Relaxed structures: Fm-3m KH(100) on R-3m Ba2NF(10-14)

2 cells of KH(100) on 1 of Ba2NF(10-14), with [011] along [1-210]; the film is strained by +0.8% and +0.0% in the plane and +0.1% along its normal. The learned potential PET-MAD placed the film on the substrate, for up to three pairs of terminations. DFT then relaxed up to 6 Å on each side of the interface, with the rest of the substrate held and the rest of the film rigid, and the same atoms of each slab alone.

The interface (16 Ba, 8 F, 14 H, 14 K and 8 N atoms), relaxed in r2SCAN+rVV10:
60
Lattice="3.9768 0 0 0 8.0153 0 0 0 53.76" pbc="T T F"
Ba 0.005 0.511 7.074
Ba 3.97 4.147 7.3
F 2.002 6.34 7.262
N 1.993 2.205 7.422
F 0.005 0.23 9.869
Ba 1.984 2.364 9.964
N 0 4.272 9.984
Ba 1.987 6.12 10.088
Ba 0 4.276 12.787
Ba 0 0.039 12.948
F 1.988 2.158 12.868
N 1.988 6.165 12.868
Ba 1.988 6.249 15.61
N 0 0.123 15.69
F 0 4.131 15.69
Ba 1.988 2.012 15.771
Ba 0 0.207 18.433
N 1.988 2.096 18.513
F 1.988 6.104 18.513
Ba 0 3.985 18.593
F 0 0.061 21.336
Ba 1.988 2.18 21.256
N 0 4.069 21.336
Ba 1.988 5.958 21.416
Ba 3.974 4.131 24.104
N 1.988 5.983 24.176
Ba 3.971 7.908 24.202
F 1.986 2.018 24.255
N 3.975 0.068 26.811
Ba 1.98 6.144 26.908
Ba 1.982 1.813 27.037
F 0 3.985 27.048
H 1.977 1.96 29.821
K 3.966 3.935 29.806
K 3.966 7.902 29.828
H 1.977 5.869 29.851
K 1.969 1.894 32.637
H 3.958 3.892 32.63
K 1.969 5.896 32.648
H 3.958 7.906 32.648
H 1.966 1.886 35.449
K 3.955 3.89 35.449
H 1.966 5.894 35.449
K 3.955 7.898 35.449
K 1.966 1.886 38.264
H 3.955 3.89 38.264
K 1.966 5.894 38.264
H 3.955 7.898 38.264
H 1.966 1.886 41.079
K 3.955 3.89 41.079
H 1.966 5.894 41.079
K 3.955 7.898 41.079
K 1.975 1.894 43.887
H 3.953 3.893 43.891
K 1.975 5.902 43.887
H 3.953 7.901 43.891
H 1.961 1.885 46.655
K 3.954 3.89 46.701
H 1.961 5.893 46.655
K 3.954 7.898 46.701

The strained slab of Fm-3m KH(100) alone (14 H and 14 K atoms), relaxed in r2SCAN+rVV10:
28
Lattice="3.9768 0 0 0 8.0153 0 0 0 30.24" pbc="T T F"
H 1.953 1.881 6.735
K 3.945 3.891 6.695
H 1.953 5.884 6.737
K 3.952 7.887 6.697
K 1.946 1.874 9.509
H 3.935 3.881 9.5
K 1.956 5.881 9.511
H 3.936 7.885 9.503
H 1.951 1.871 12.293
K 3.939 3.875 12.293
H 1.951 5.879 12.293
K 3.939 7.883 12.293
K 1.951 1.871 15.108
H 3.939 3.875 15.108
K 1.951 5.879 15.108
H 3.939 7.883 15.108
H 1.951 1.871 17.924
K 3.939 3.875 17.924
H 1.951 5.879 17.924
K 3.939 7.883 17.924
K 1.96 1.879 20.731
H 3.938 3.878 20.736
K 1.96 5.887 20.731
H 3.938 7.886 20.736
H 1.946 1.87 23.499
K 3.939 3.875 23.546
H 1.946 5.878 23.499
K 3.939 7.883 23.546
